Relaxed crystal structures

Na2EuTa2O7 (I4/mmm), relaxed in r2SCAN:
{"group": "I4/mmm", "cell": {"a": 3.993, "c": 19.736}, "sites": [["Na", "4d", 0, 0.5, 0.25], ["Eu", "2a", 0, 0, 0], ["Ta", "4e", 0, 0, 0.3954], ["O", "2b", 0, 0, 0.5], ["O", "4e", 0, 0, 0.3004], ["O", "8g", 0, 0.5, 0.0939]]}

Eu2SiO4 (P-3m1), relaxed in r2SCAN:
{"group": "P-3m1", "cell": {"a": 5.644, "c": 7.427}, "sites": [["Eu", "1a", 0, 0, 0], ["Eu", "1b", 0, 0, 0.5], ["Eu", "2d", "1/3", "2/3", 0.8141], ["Si", "2d", "1/3", "2/3", 0.2995], ["O", "2d", "1/3", "2/3", 0.5159], ["O", "6i", 0.1776, 0.8224, 0.2192]]}

EuBe2(BO3)2 (P-1), relaxed in r2SCAN:
{"group": "P-1", "cell": {"a": 4.639, "b": 4.65, "c": 6.208, "alpha": 107.61, "beta": 84.13, "gamma": 117.66}, "sites": [["Eu", "1a", 0, 0, 0], ["Be", "2i", 0.3579, 0.5876, 0.6431], ["B", "2i", 0.7237, 0.2671, 0.7107], ["O", "2i", 0.6591, 0.4927, 0.6419], ["O", "2i", 0.4793, 0.987, 0.7569], ["O", "2i", 0.0431, 0.3605, 0.751]]}

EuTh(BO3)2 (R-3), relaxed in r2SCAN:
{"group": "R-3", "cell": {"a": 5.177, "c": 17.809}, "sites": [["Eu", "3a", 0, 0, 0], ["Th", "3b", 0, 0, 0.5], ["B", "6c", 0, 0, 0.2465], ["O", "18f", 0.2552, -0.021, 0.246]]}

EuSi(BO3)2 (R-3), relaxed in r2SCAN:
{"group": "R-3", "cell": {"a": 4.689, "c": 16.036}, "sites": [["Eu", "3a", 0, 0, 0], ["Si", "3b", 0, 0, 0.5], ["B", "6c", 0, 0, 0.227], ["O", "18f", 0.2459, -0.0776, 0.2318]]}
